Relaxed surfaces of CaHf11N16Rb2 (C2/m)

Miller indices refer to the conventional cell with roughly a = 11.3 Å, b = 6.5 Å, c = 12.3 Å, beta = 98.8°. A slab's termination, or an adsorbate's site, needn't be the most stable one. Unless it was free, the lattice is the bulk crystal's, which may come from another functional.

A (001) slab (1 Ca, 11 Hf, 16 N and 2 Rb atoms), relaxed in r2SCAN:
30
Lattice="6.5224 0 0 -3.2284 5.6674 0 0 0 28.1155" pbc="T T F"
Rb 3.291 3.794 8.226
N -1.609 2.861 10.406
N 1.656 2.862 10.403
N 0.04 5.648 10.44
N 3.3 5.649 10.447
Hf 0.025 1.898 11.199
Hf 3.283 1.877 11.29
Hf -1.574 4.729 11.28
Hf 1.655 4.728 11.283
N 1.735 1.004 12.794
N 4.799 1 12.798
N 3.28 3.662 12.812
N 0.021 3.781 12.832
Ca 0 0 14.058
Hf 3.261 0 14.058
Hf -1.614 2.834 14.058
Hf 1.647 2.834 14.058
N 3.273 1.886 15.284
N 0.014 2.005 15.303
N -1.505 4.667 15.317
N 1.559 4.664 15.322
Hf 1.639 0.939 16.833
Hf 4.868 0.939 16.835
Hf 0.011 3.791 16.825
Hf 3.269 3.769 16.916
N -0.006 0.018 17.669
N 3.254 0.019 17.675
N 1.638 2.805 17.712
N 4.903 2.806 17.71
Rb 0.003 1.873 19.889

A (11-2) slab (3 Ca, 33 Hf, 48 N and 6 Rb atoms), relaxed in r2SCAN with the first 30 atoms held:
90
Lattice="6.5224 0 0 -1.8002 15.9955 0 0 0 28.1851" pbc="T T F"
Hf 4.815 8.818 12.308
Hf 1.574 8.86 12.278
N -0.051 6.982 12.486
N -0.08 10.078 12.481
N 3.208 10.079 12.47
N 3.207 7.035 12.592
N -0.045 3.942 12.732
Hf 1.581 5.488 12.662
Hf 4.843 5.488 12.662
N 3.243 0.898 12.843
N 3.214 3.995 12.837
N -0.045 0.898 12.853
Hf 1.589 2.116 13.045
Hf 4.87 2.158 13.015
Rb 3.118 14.401 13.744
Hf 3.172 10.642 14.479
Hf -0.079 10.697 14.45
N 4.812 11.947 14.625
N 1.54 11.93 14.661
Ca -0.066 7.318 14.826
Hf 3.196 7.318 14.826
N 1.656 8.926 14.777
N 4.723 8.924 14.783
N 1.668 5.712 14.868
N 4.735 5.709 14.875
N 1.579 2.689 15.026
N 4.851 2.705 14.99
Hf -0.052 3.939 15.201
Hf 3.219 3.993 15.172
Rb 3.273 0.234 15.907
N -0.049 6.31 8.129
N 3.226 3.378 8.156
N 3.214 6.319 8.203
N 1.456 13.466 8.242
Hf 1.583 5.09 8.253
Hf 4.836 5.086 8.255
N -0.03 0.426 8.427
N -0.034 3.425 8.399
Rb 0.505 10.821 8.41
Hf 1.609 1.808 8.52
Hf 4.845 1.795 8.518
N 4.759 13.331 8.499
N 3.227 0.469 8.605
Hf -0.179 14.513 8.62
Hf 3.126 14.442 8.658
Hf -0.057 7.06 10.103
Hf 3.204 7.094 10.098
N 1.575 8.295 10.304
N 4.833 8.28 10.325
N 1.507 5.26 10.39
N 4.923 5.255 10.392
N 1.479 2.052 10.573
N 4.97 2.05 10.565
Hf -0.039 3.597 10.552
Ca 3.218 3.612 10.581
N -0.197 14.992 10.665
N 3.092 14.969 10.705
Hf -0.011 0.229 10.879
Hf 3.243 0.157 10.862
Rb 4.848 12.371 11.273
Hf 1.512 12.589 16.624
Hf 4.786 12.632 16.606
N -0.1 13.849 16.735
N 3.133 13.828 16.731
N 3.183 10.632 16.83
Hf 1.582 9.244 16.948
Hf 4.789 9.249 16.942
N -0.073 10.691 16.882
N 3.194 7.587 17.096
N -0.051 4.515 17.169
N 3.189 4.514 17.196
N -0.07 7.602 17.187
Hf 4.829 5.727 17.397
Hf 1.571 5.757 17.382
Rb 1.304 1.949 18.111
Hf 3.098 14.353 18.747
Hf -0.148 14.345 18.774
N 1.411 12.524 18.95
N 4.921 12.48 18.876
N 1.497 15.558 18.909
Hf -0.095 11.096 18.958
N 1.487 9.31 19.114
N 4.891 9.314 19.123
Hf -0.067 7.723 19.249
Hf 3.196 7.692 19.246
N 4.715 15.476 19.152
N 1.591 6.433 19.316
N 4.799 6.426 19.321
Ca 3.172 11.028 19.314
Rb 4.765 1.646 19.991

A (201) slab (3 Ca, 33 Hf, 48 N and 6 Rb atoms), relaxed in r2SCAN with the first 30 atoms held:
90
Lattice="6.5551 0 0 -3.2776 14.4108 0 0 0 28.7955" pbc="T T F"
N 3.278 5.348 12.73
N 0 5.322 12.77
Hf 1.633 6.533 13.117
Hf 4.922 6.533 13.117
N 0 8.386 13.067
Rb 1.64 2.718 13.213
Rb 4.915 2.718 13.213
N 3.278 8.416 13.179
Hf -1.639 9.923 13.213
Hf 1.639 9.923 13.213
N 0 11.431 13.246
Hf -1.645 13.313 13.308
Hf 1.645 13.313 13.308
N 3.278 11.461 13.358
N 0 0.113 13.656
N 3.278 0.088 13.695
N 1.619 6.848 15.14
N 4.936 6.848 15.14
N -1.739 9.829 15.425
N 1.739 9.829 15.425
Hf 0 8.063 15.464
Hf 3.278 8.073 15.463
Ca 0 11.419 15.603
Hf 3.278 11.419 15.603
Hf 0 0.355 15.743
Hf 3.278 0.365 15.742
N -1.739 13.009 15.78
N 1.739 13.009 15.78
N 1.659 1.579 16.065
N 4.896 1.579 16.065
N 0 2.421 8
N 3.278 2.456 7.962
Hf 1.629 3.533 8.319
Hf 4.926 3.533 8.319
N 0 5.527 8.341
N 3.278 5.533 8.445
Rb 1.641 0.015 8.509
Rb 4.914 0.015 8.509
N 3.278 8.508 8.487
Hf 1.644 6.883 8.584
Hf 4.911 6.883 8.584
N 0 8.515 8.662
Hf -1.642 10.157 8.807
Hf 1.642 10.157 8.807
N 0 11.437 8.841
N 3.278 11.436 8.902
N 1.642 3.807 10.38
N 4.914 3.807 10.38
N -1.522 6.817 10.649
N 1.522 6.817 10.649
Hf 0 4.998 10.698
Hf 3.278 4.976 10.667
Hf 0 8.357 10.868
Ca 3.278 8.36 10.896
N -1.561 10.03 10.927
N 1.561 10.03 10.927
Hf 0 11.823 10.942
Hf 3.278 11.83 10.947
N -1.652 13.024 11.26
N 1.652 13.024 11.26
N 0 8.329 17.497
N 3.278 8.317 17.53
Hf -1.639 9.512 17.887
Hf 1.639 9.512 17.887
N 3.278 11.355 17.869
N 0 11.353 17.963
Hf -1.671 13.01 17.982
Hf 1.671 13.01 17.982
N 3.278 14.402 18.032
N 3.278 0.021 18.09
Hf 1.635 2.004 18.116
Hf 4.92 2.004 18.116
Rb 1.638 5.787 18.25
Rb 4.917 5.787 18.25
N 3.278 3.202 18.405
N 0 3.176 18.451
N -1.666 9.894 19.886
N 1.666 9.894 19.886
Hf 3.278 11.125 20.027
Hf 0 11.158 20.029
N -1.567 12.751 20.112
N 1.567 12.751 20.112
Hf 3.278 0.121 20.204
N 1.761 1.488 20.346
N 4.794 1.488 20.346
Hf 0 3.34 20.541
Hf 3.278 3.33 20.513
Ca 0 0 20.568
N 1.629 4.381 20.855
N 4.926 4.381 20.855

A (100) slab (2 Ca, 22 Hf, 32 N and 4 Rb atoms), relaxed in r2SCAN with the first 22 atoms held:
60
Lattice="6.5551 0 0 0 12.3792 0 0 0 27.029" pbc="T T F"
N 1.538 0.484 11.51
N 5.017 0.484 11.51
Hf 1.633 8.832 12.118
Hf 4.922 8.832 12.118
Hf 0 2.119 12.154
Hf 3.278 2.128 12.157
N 0 10.56 12.787
N 1.659 3.124 12.924
N 4.896 3.124 12.924
N 3.278 10.545 12.902
Hf 1.639 11.922 13.515
Hf 4.916 11.922 13.515
N 0 0.921 14.127
N 1.619 8.341 14.105
N 4.936 8.341 14.105
N 3.278 0.905 14.242
Hf 1.645 2.633 14.911
Hf 4.91 2.633 14.911
Hf 0 9.337 14.872
Hf 3.278 9.346 14.875
N 1.739 10.981 15.519
N 4.816 10.981 15.519
N 4.803 9 8.015
Hf 4.959 11.038 8.202
N 1.557 7.533 8.572
N 3.521 0.035 8.676
N 6.485 12.348 8.873
Hf 0 8.497 9.321
Hf 3.054 8.577 9.254
Hf 1.622 1.325 9.51
Hf 4.915 1.44 9.577
N 3.234 2.533 10.134
N 0.076 2.569 10.07
Rb 1.611 5.133 10.102
N 1.51 9.897 10.09
N 5.052 10.15 10.21
Hf 0.053 11.321 10.733
Ca 3.241 11.365 10.756
N 3.284 7.903 11.236
N 6.515 7.807 11.311
Rb 4.849 5.415 11.47
Rb 1.571 6.051 15.559
N 3.237 3.658 15.718
N 0.006 3.562 15.793
Hf 3.331 0.145 16.296
Ca 6.519 0.1 16.273
N 1.774 1.315 16.819
N 4.788 1.568 16.939
Rb 4.889 6.332 16.927
N 6.511 8.932 16.895
N 3.354 8.896 16.959
Hf 1.638 10.025 17.452
Hf 4.899 10.141 17.519
Hf 3.278 2.968 17.708
Hf 6.332 2.888 17.775
N 3.207 11.497 18.156
N 0.243 11.43 18.353
N 4.834 3.933 18.457
Hf 1.682 0.427 18.827
N 1.526 2.466 19.014

A (310) slab (4 Ca, 44 Hf, 64 N and 8 Rb atoms), relaxed in r2SCAN with the first 50 atoms held:
120
Lattice="11.3349 0 0 -0.9981 12.3389 0 0 0 29.8222" pbc="T T F"
N 8.529 3.824 12.187
N 2.845 3.858 12.202
Rb 0.922 6.284 12.49
N 4.686 8.748 12.773
N 10.345 8.751 12.801
Hf 8.442 9.544 12.901
Hf 2.787 9.602 12.92
N 1.005 11.098 13.117
N 6.558 11.125 13.123
Ca 0 0 13.297
Hf 5.667 0 13.297
N 3.779 1.214 13.471
N 9.332 1.241 13.477
Hf 7.549 2.737 13.674
Hf 1.895 2.795 13.692
N -0.008 3.588 13.793
N 5.651 3.591 13.821
Rb 9.415 6.055 14.103
N 1.808 8.515 14.407
N 7.492 8.481 14.392
Hf 5.61 9.315 14.51
Hf -0.054 9.363 14.537
N 3.66 10.875 14.637
N 9.322 10.854 14.83
Hf 1.826 12.109 14.911
Hf 7.494 12.109 14.911
N 6.663 1.025 14.992
N 0.991 1.004 15.185
Hf 4.704 2.516 15.286
Hf 10.376 2.564 15.313
N 2.843 3.364 15.415
N 8.493 3.398 15.431
Rb 6.57 5.824 15.719
N 4.659 8.291 16.029
N 10.334 8.288 16.002
Hf 2.756 9.084 16.13
Hf 8.436 9.142 16.148
N 6.654 10.638 16.345
N 0.872 10.665 16.352
Ca 4.65 11.879 16.525
Hf 10.318 11.879 16.525
N 3.645 0.781 16.705
N 9.427 0.754 16.699
Hf 1.863 2.277 16.903
Hf 7.543 2.335 16.921
N -0.035 3.131 17.049
N 5.64 3.128 17.022
Rb 3.729 5.595 17.332
N 1.806 8.021 17.62
N 7.456 8.055 17.636
N 1.77 9.692 7.959
Hf 0.027 10.447 8.29
N 9.436 11.823 8.459
N 8.397 2.758 8.558
Hf 8.796 0.709 8.662
N 0.76 2.085 8.895
Hf 10.487 3.215 9.069
Rb 6.721 6.806 9.18
N 10.327 9.24 9.507
N 4.618 9.002 9.654
Hf 2.766 9.789 9.673
Hf 8.54 10.225 9.849
N 6.77 11.754 9.831
Ca 5.557 0.557 9.876
Hf 0.185 0.474 10.027
N 0.825 11.421 10.033
N 9.689 1.604 10.418
N 3.657 1.731 10.497
Hf 1.954 2.942 10.535
Hf 7.513 3.17 10.543
N -0.045 4.123 10.619
N 5.8 4.086 10.591
N 7.499 9.014 11.111
N 1.829 8.809 11.218
Hf 5.545 9.801 11.182
Rb 4.064 6.47 11.283
Hf 0 9.716 11.291
N 9.294 11.241 11.461
N 3.732 11.314 11.483
Hf 2.909 0.162 11.615
Hf 8.506 0.235 11.751
N 1.075 1.53 11.794
N 6.687 1.5 11.827
Hf 4.746 3.042 11.975
Hf 10.392 2.985 12.095
Hf 5.627 8.914 17.717
Hf -0.148 8.863 17.824
N 9.367 10.448 17.94
N 3.605 10.3 17.977
Hf 1.811 11.693 18.078
Hf 7.562 11.617 18.176
N 1.006 0.56 18.345
N 6.708 0.602 18.399
Hf 4.686 2.113 18.52
Hf 10.348 2.088 18.645
N 2.819 2.944 18.671
N 8.415 2.953 18.688
Rb 0.157 5.382 19.077
Hf 2.81 8.871 19.217
N 4.63 7.826 19.272
N 10.258 7.962 19.287
Hf 8.37 8.595 19.376
N 6.463 10.123 19.456
Rb 6.888 5.289 19.639
N 3.986 0.291 19.731
N 9.282 0.424 19.713
N 1.097 10.331 19.651
Hf 4.814 11.452 19.802
Ca 10.224 11.462 19.948
Hf 7.581 1.607 20.023
Hf 1.807 1.828 20.062
N 0.085 2.663 20.22
N 5.566 2.761 20.273
Hf 5.61 8.693 20.798
N 7.333 7.808 20.902
N 3.733 10.014 21.003
Hf 2.09 11.242 21.162
N 6.364 0.318 21.353
Hf 4.75 1.441 21.492
N 2.676 0.81 21.836
